Relaxed structures from a DFT study of the etch step (*Si)SiCl3 → *SiCl + SiCl2(g) (SiCl2 leaving; once the site has reacted with 2 HCl) on Si(110), with one H on each top Si atom

They can include metastable forms, forms that only their symmetry keeps from distorting, and reference structures, such as a clean host or a free molecule. Many lattices were held, and may come from another functional. Learned potentials proposed many of the starting structures, and made any amorphous part.

A slab (1 Cl, 25 H and 59 Si atoms), relaxed in r2SCAN+rVV10 with the first 24 atoms held:
85
Lattice="11.531 0 0 0 10.8715 0 0 0 25" pbc="T T F"
H 0 0.874 6
H 3.844 0.874 6
H 7.687 0.874 6
H 1.922 3.203 6
H 5.766 3.203 6
H 9.609 3.203 6
H 0 6.31 6
H 3.844 6.31 6
H 7.687 6.31 6
H 1.922 8.639 6
H 5.766 8.639 6
H 9.609 8.639 6
Si 0 0 7.214
Si 3.844 0 7.214
Si 7.687 0 7.214
Si 1.922 4.077 7.214
Si 5.766 4.077 7.214
Si 9.609 4.077 7.214
Si 0 5.436 7.214
Si 3.844 5.436 7.214
Si 7.687 5.436 7.214
Si 1.922 9.513 7.214
Si 5.766 9.513 7.214
Si 9.609 9.513 7.214
Si 0 1.375 9.116
Si 3.843 1.362 9.12
Si 7.689 1.362 9.12
Si 1.925 2.727 9.128
Si 5.766 2.722 9.137
Si 9.606 2.726 9.128
Si 0 6.785 9.123
Si 3.845 6.79 9.14
Si 7.686 6.791 9.14
Si 1.914 8.143 9.12
Si 5.765 8.143 9.12
Si 9.617 8.143 9.12
Si 0 0.033 11.035
Si 1.928 4.096 11.041
Si 9.605 4.096 11.041
Si 1.89 9.506 11.027
Si 5.766 9.495 11.033
Si 9.641 9.506 11.027
Si 3.826 10.825 10.995
Si 7.705 10.825 10.995
Si 5.766 4.092 11.065
Si 0.001 5.448 11.055
Si 3.843 5.452 11.084
Si 7.689 5.452 11.084
Si 5.767 2.545 12.834
Si 3.808 1.289 12.901
Si 7.726 1.289 12.9
Si 0.001 1.432 12.933
Si 1.959 2.742 12.95
Si 9.574 2.742 12.949
Si 0 6.789 12.989
Si 3.837 6.832 13
Si 7.696 6.832 13
Si 1.905 8.182 12.965
Si 5.766 8.173 12.976
Si 9.627 8.182 12.966
Cl 5.765 3.42 14.733
Si 0.001 0.089 14.831
Si 3.84 0.004 14.862
Si 7.693 0.004 14.861
Si 1.958 4.072 14.883
Si 9.574 4.073 14.883
Si 0.001 5.354 14.863
Si 5.767 9.543 14.88
Si 1.888 9.587 14.858
Si 9.645 9.587 14.858
Si 3.495 5.821 15.096
Si 8.036 5.821 15.096
H 8.811 6.848 15.846
H 2.719 6.85 15.844
H 4.706 5.583 15.908
H 6.823 5.581 15.906
H 3.836 0.924 16.037
H 7.696 0.926 16.036
H 0.001 0.951 16.052
H 1.953 3.192 16.089
H 9.58 3.193 16.089
H 0.001 6.213 16.085
H 5.767 8.66 16.087
H 1.808 8.782 16.109
H 9.722 8.781 16.109

A slab (1 Cl, 25 H and 59 Si atoms), relaxed in r2SCAN+rVV10 with the first 24 atoms held:
85
Lattice="11.531 0 0 0 10.8715 0 0 0 25" pbc="T T F"
H 0 0.874 6
H 3.844 0.874 6
H 7.687 0.874 6
H 1.922 3.203 6
H 5.766 3.203 6
H 9.609 3.203 6
H 0 6.31 6
H 3.844 6.31 6
H 7.687 6.31 6
H 1.922 8.639 6
H 5.766 8.639 6
H 9.609 8.639 6
Si 0 0 7.214
Si 3.844 0 7.214
Si 7.687 0 7.214
Si 1.922 4.077 7.214
Si 5.766 4.077 7.214
Si 9.609 4.077 7.214
Si 0 5.436 7.214
Si 3.844 5.436 7.214
Si 7.687 5.436 7.214
Si 1.922 9.513 7.214
Si 5.766 9.513 7.214
Si 9.609 9.513 7.214
Si 0.001 1.376 9.116
Si 3.843 1.363 9.119
Si 7.689 1.363 9.12
Si 1.926 2.727 9.128
Si 5.766 2.723 9.139
Si 9.606 2.727 9.128
Si 0 6.785 9.123
Si 3.845 6.791 9.14
Si 7.686 6.791 9.14
Si 1.913 8.142 9.12
Si 5.765 8.145 9.12
Si 9.617 8.142 9.12
Si 0.001 0.033 11.034
Si 1.928 4.096 11.041
Si 9.603 4.097 11.041
Si 1.89 9.507 11.026
Si 5.766 9.496 11.034
Si 9.642 9.506 11.027
Si 3.826 10.825 10.994
Si 7.707 10.824 10.994
Si 5.765 4.094 11.069
Si 0 5.447 11.054
Si 3.842 5.454 11.084
Si 7.688 5.454 11.085
Si 5.766 2.541 12.836
Si 3.805 1.288 12.899
Si 7.727 1.289 12.898
Si 0.001 1.43 12.933
Si 1.957 2.742 12.949
Si 9.575 2.742 12.949
Si 0.001 6.789 12.988
Si 3.835 6.835 13
Si 7.697 6.835 13
Si 1.904 8.184 12.964
Si 5.766 8.175 12.977
Si 9.628 8.183 12.965
Cl 5.767 3.391 14.747
Si 0 0.089 14.835
Si 3.838 0.004 14.861
Si 7.694 0.005 14.86
Si 1.959 4.072 14.884
Si 9.574 4.073 14.884
Si 0.001 5.354 14.862
Si 5.766 9.545 14.879
Si 1.887 9.586 14.858
Si 9.645 9.586 14.858
Si 3.502 5.818 15.095
Si 8.032 5.819 15.095
H 4.723 5.573 15.89
H 6.813 5.573 15.892
H 2.737 6.845 15.855
H 8.798 6.846 15.853
H 3.831 0.926 16.034
H 7.701 0.927 16.033
H 0 0.954 16.054
H 1.955 3.193 16.091
H 9.577 3.193 16.091
H 0.001 6.216 16.084
H 5.766 8.661 16.085
H 1.81 8.773 16.104
H 9.721 8.775 16.106
